Relaxed crystal structures

K3Sb7O9S3 (P63), relaxed in r2SCAN:
{"group": "P6_3", "cell": {"a": 14.453, "c": 5.637}, "sites": [["K", "6c", 0.1048, 0.2937, 0], ["Sb", "2b", "1/3", "2/3", 0.8852], ["Sb", "6c", 0.0186, 0.4014, 0.5046], ["Sb", "6c", 0.1622, 0.7179, 0.4957], ["O", "6c", 0.0603, 0.7047, 0.7516], ["O", "6c", 0.0619, 0.7111, 0.2496], ["O", "6c", 0.1252, 0.3502, 0.5116], ["S", "6c", 0.1657, 0.5346, 0.0621]]}

K2S2O6 (P321), relaxed in r2SCAN:
{"group": "P321", "cell": {"a": 9.767, "c": 6.307}, "sites": [["K", "3e", 0.6164, 0, 0], ["K", "3f", 0.291, 0, 0.5], ["S", "2c", 0, 0, 0.1736], ["S", "2d", "1/3", "2/3", 0.6052], ["S", "2d", "1/3", "2/3", 0.2617], ["O", "6g", 0.1563, 0.1284, 0.2341], ["O", "6g", 0.6021, 0.1674, 0.339], ["O", "6g", 0.5089, 0.2071, 0.7989]]}

KBiTi2O6 (I4mm), relaxed in r2SCAN:
{"group": "I4mm", "cell": {"a": 5.446, "c": 8.773}, "sites": [["Bi", "2a", 0, 0, 0.075], ["K", "2a", 0, 0, 0.5121], ["Ti", "4b", 0, 0.5, 0.2727], ["O", "4b", 0, 0.5, -0.0304], ["O", "8c", 0.2397, 0.2397, 0.2229]]}

KBaBiTeO6 (R3), relaxed in r2SCAN:
{"group": "R3", "cell": {"a": 5.995, "c": 14.639}, "sites": [["Bi", "3a", 0, 0, 0.003], ["Te", "3a", 0, 0, 0.503], ["K", "3a", 0, 0, 0.2532], ["Ba", "3a", 0, 0, 0.7528], ["O", "9b", 0.2065, 0.363, 0.0933], ["O", "9b", -0.2032, -0.3628, -0.0873]]}

KSrBiTeO6 (P21), relaxed in r2SCAN:
{"group": "P2_1", "cell": {"a": 5.901, "b": 5.892, "c": 8.464, "beta": 88.94}, "sites": [["K", "2a", 0.2371, 0.26, 0.4968], ["Sr", "2a", 0.2473, 0.2263, 0], ["Bi", "2a", 0.7438, 0.248, 0.2575], ["Te", "2a", 0.7534, 0.2512, 0.7655], ["O", "2a", 0.7048, 0.2446, 0.5447], ["O", "2a", 0.8131, 0.2652, 0.9955], ["O", "2a", 0.9873, 0.5522, 0.2494], ["O", "2a", 0.0485, 0.0139, 0.2517], ["O", "2a", 0.4489, 0.4999, 0.1903], ["O", "2a", 0.4972, 0.9584, 0.191]]}

KTlTa2O6 (Fm-3m), relaxed in r2SCAN:
{"group": "Fm-3m", "cell": {"a": 8.037}, "sites": [["Tl", "4a", 0, 0, 0], ["K", "4b", 0.5, 0.5, 0.5], ["Ta", "8c", 0.25, 0.25, 0.25], ["O", "24d", 0, 0.25, 0.25]]}

KBaBiWO6 (P21/m), relaxed in r2SCAN:
{"group": "P2_1/m", "cell": {"a": 5.953, "b": 5.937, "c": 8.945, "beta": 90.16}, "sites": [["K", "2e", 0.2424, 0.25, 0.0015], ["Ba", "2e", 0.2453, 0.25, 0.4998], ["Bi", "2e", 0.7476, 0.25, 0.2624], ["W", "2e", 0.7465, 0.25, 0.7452], ["O", "2e", 0.7241, 0.25, 0.945], ["O", "2e", 0.7712, 0.25, 0.4942], ["O", "4f", 0.0271, 0.5246, 0.2712], ["O", "4f", 0.476, 0.5245, 0.2927]]}

KBaBiWO6 (Cm), relaxed in r2SCAN:
{"group": "Cm", "cell": {"a": 10.353, "b": 5.974, "c": 6.026, "beta": 124.82}, "sites": [["Bi", "2a", 0.018, 0, 0.008], ["W", "2a", 0.5101, 0, 0.4957], ["K", "2a", 0.2622, 0, 0.745], ["Ba", "2a", 0.7639, 0, 0.2524], ["O", "2a", 0.2765, 0, 0.2143], ["O", "2a", 0.7263, 0, 0.756], ["O", "4b", 0.9778, 0.27, 0.6735], ["O", "4b", 0.0289, 0.2753, 0.2777]]}

KPbTiTaO6 (R3m), relaxed in r2SCAN:
{"group": "R3m", "cell": {"a": 5.626, "c": 13.841}, "sites": [["Pb", "3a", 0, 0, 0.025], ["Ti", "3a", 0, 0, 0.2674], ["K", "3a", 0, 0, 0.5114], ["Ta", "3a", 0, 0, 0.763], ["O", "9b", 0.1653, 0.3306, 0.3368], ["O", "9b", -0.1637, -0.3274, 0.1672]]}

KPbTiTaO6 (P4/mmm), relaxed in r2SCAN:
{"group": "P4/mmm", "cell": {"a": 3.969, "c": 15.925}, "sites": [["K", "1a", 0, 0, 0], ["K", "1b", 0, 0, 0.5], ["Pb", "2g", 0, 0, 0.2321], ["Ti", "2h", 0.5, 0.5, 0.1183], ["Ta", "2h", 0.5, 0.5, 0.374], ["O", "1c", 0.5, 0.5, 0], ["O", "1d", 0.5, 0.5, 0.5], ["O", "2h", 0.5, 0.5, 0.2501], ["O", "4i", 0, 0.5, 0.1282], ["O", "4i", 0, 0.5, 0.3743]]}

KSrBiTeO6 (P-1), relaxed in r2SCAN:
{"group": "P-1", "cell": {"a": 5.933, "b": 5.93, "c": 8.337, "alpha": 90.83, "beta": 89.6, "gamma": 89.99}, "sites": [["Bi", "1a", 0, 0, 0], ["Bi", "1h", 0.5, 0.5, 0.5], ["Te", "1b", 0, 0, 0.5], ["Te", "1e", 0.5, 0.5, 0], ["Sr", "2i", 0.0069, 0.5278, 0.2515], ["K", "2i", 0.4954, 0.0166, 0.2494], ["O", "2i", 0.9424, 0.9715, 0.2729], ["O", "2i", 0.5782, 0.5012, 0.2258], ["O", "2i", 0.2477, 0.2977, 0.0404], ["O", "2i", 0.2847, 0.7398, 0.0388], ["O", "2i", 0.248, 0.7915, 0.4706], ["O", "2i", 0.1866, 0.2668, 0.4635]]}

KSrBiTeO6 (Pc), relaxed in r2SCAN:
{"group": "Pn", "cell": {"a": 5.903, "b": 5.94, "c": 8.348, "beta": 89.71}, "sites": [["Bi", "2a", 0, 0.2394, 0], ["Te", "2a", 0.0009, 0.2506, 0.4997], ["K", "2a", 0.0038, 0.7654, 0.2506], ["Sr", "2a", 0.4912, 0.2905, 0.2503], ["O", "2a", 0.9206, 0.2389, 0.2746], ["O", "2a", 0.0576, 0.2734, 0.7277], ["O", "2a", 0.2504, 0.542, 0.0293], ["O", "2a", 0.7638, 0.9385, 0.9593], ["O", "2a", 0.3187, 0.0142, 0.0423], ["O", "2a", 0.7058, 0.4965, 0.9657]]}

KTiTaO5 (Pnma), relaxed in r2SCAN:
{"group": "Pnma", "cell": {"a": 6.423, "b": 3.787, "c": 18.515}, "sites": [["K", "4c", 0.215, 0.75, 0.1955], ["Ti", "4c", 0.3191, 0.25, 0.0344], ["Ta", "4c", 0.7725, 0.25, 0.1094], ["O", "4c", 0.4649, 0.25, 0.1201], ["O", "4c", 0.0648, 0.25, 0.0722], ["O", "4c", 0.6458, 0.25, 0.991], ["O", "4c", 0.2379, 0.25, 0.9201], ["O", "4c", 0.8432, 0.25, 0.2031]]}
